Relaxed point defects in Ir3Si2 (P-3m1)

Each is one defect in a periodic cell, named by the atoms that it adds and removes. Nearby atoms may have rearranged, and its site needn't be the most stable one. Unless it was free, the lattice is the bulk crystal's, which may come from another functional.

One Ir vacancy (Ir35Si24), relaxed in r2SCAN:
59
Lattice="7.9529 0 -5.1522 -3.9764 6.8874 -5.1522 3.9764 6.8874 5.1522" pbc="T T T"
Ir 3.973 4.607 -6.881
Ir 2.004 8.031 -6.881
Ir 5.953 8.024 -6.881
Si 1.989 5.741 -6.224
Si 5.963 5.74 -6.224
Si 3.977 9.182 -6.224
Ir 1.988 3.444 -5.152
Ir 5.962 3.466 -5.165
Ir 0.02 6.879 -5.165
Ir 3.976 6.887 -5.161
Ir 5.947 10.318 -5.165
Si 5.975 1.138 -4.16
Si -2.002 8.032 -4.16
Si 7.957 11.493 -4.16
Si 0.001 4.574 -4.08
Si 3.975 4.601 -4.1
Si 7.968 4.602 -4.08
Si 1.997 8.032 -4.1
Si 5.957 8.029 -4.1
Si 3.96 11.487 -4.08
Ir 3.99 2.302 -3.481
Ir 7.949 2.273 -3.526
Ir 1.984 5.733 -3.463
Ir 5.972 5.739 -3.463
Ir -2.006 5.754 -3.526
Ir -0.002 9.168 -3.481
Ir 3.973 9.19 -3.463
Ir 7.941 9.192 -3.481
Ir 5.986 12.635 -3.526
Ir 0.012 4.583 -1.671
Ir 3.98 4.585 -1.689
Ir 7.955 4.607 -1.671
Ir 1.981 8.035 -1.689
Ir 5.968 8.041 -1.689
Ir 3.962 11.473 -1.671
Ir 1.967 1.14 -1.626
Ir 9.959 8.021 -1.626
Ir 0.003 11.502 -1.626
Si 3.993 2.288 -1.072
Si 1.996 5.746 -1.052
Si 5.956 5.743 -1.052
Si -0.015 9.173 -1.072
Si 3.978 9.174 -1.052
Si 7.952 9.201 -1.072
Si -0.004 2.282 -0.992
Si 9.955 5.743 -0.992
Si 1.978 12.637 -0.992
Ir 5.965 3.444 0
Ir 2.006 3.457 0.013
Ir 0 6.887 0
Ir 3.976 6.887 0.009
Ir 7.933 6.896 0.013
Ir 1.991 10.309 0.013
Si 3.976 4.593 1.072
Si 1.99 8.035 1.072
Si 5.964 8.034 1.072
Ir 5.949 5.744 1.729
Ir 2 5.751 1.729
Ir 3.98 9.167 1.729

One Si vacancy (Ir36Si23), relaxed in r2SCAN:
59
Lattice="7.9529 0 -5.1522 -3.9764 6.8874 -5.1522 3.9764 6.8874 5.1522" pbc="T T T"
Ir 3.961 4.592 -6.857
Ir 2.045 8.08 -6.793
Ir 5.897 8.063 -6.793
Si 1.978 5.78 -6.217
Si 5.958 5.766 -6.215
Ir 5.945 3.459 -5.156
Ir -0.026 6.881 -5.145
Ir 3.97 6.859 -5.138
Ir 5.992 10.34 -5.138
Si 2.021 8.057 -4.161
Si 5.929 8.053 -4.161
Si 3.979 11.44 -4.161
Si -0.016 4.584 -4.096
Si 3.972 4.642 -4.115
Si 7.911 11.45 -4.115
Si 5.975 1.171 -4.05
Si 7.968 4.572 -4.05
Si -2.013 8.033 -4.05
Ir 3.975 2.327 -3.465
Ir -2.014 5.722 -3.465
Ir 1.958 5.749 -3.464
Ir 5.988 5.746 -3.462
Ir -0.006 9.159 -3.462
Ir 3.976 9.183 -3.461
Ir 7.96 9.152 -3.464
Ir 5.947 12.644 -3.462
Ir 7.953 2.296 -3.425
Ir 1.986 1.162 -1.677
Ir -0.011 4.583 -1.677
Ir 3.984 4.605 -1.705
Ir 1.979 8.031 -1.701
Ir 5.973 8.03 -1.701
Ir 9.954 8.03 -1.677
Ir 0.008 11.466 -1.705
Ir 3.977 11.489 -1.701
Ir 7.963 4.52 -1.641
Si 4.002 2.289 -1.063
Si 1.988 5.737 -1.06
Si 6.005 5.728 -1.065
Si 9.922 5.721 -1.063
Si -0.03 9.154 -1.065
Si 3.976 9.183 -1.088
Si 7.956 9.184 -1.06
Si 1.986 12.629 -1.06
Si 0 2.296 -0.984
Ir 2.011 3.453 -0.004
Ir 5.944 3.463 0.015
Ir 0.018 6.868 0.007
Ir 3.986 6.894 -0.003
Ir 7.961 6.913 0.007
Ir 1.989 10.32 -0.003
Ir 5.954 10.336 -0.003
Ir -0.003 13.751 -0.004
Si 4.023 4.57 1.038
Si 2.003 8.026 1.056
Si 5.966 8.053 1.056
Ir 2.016 5.726 1.687
Ir 5.988 5.761 1.688
Ir 3.976 9.183 1.711
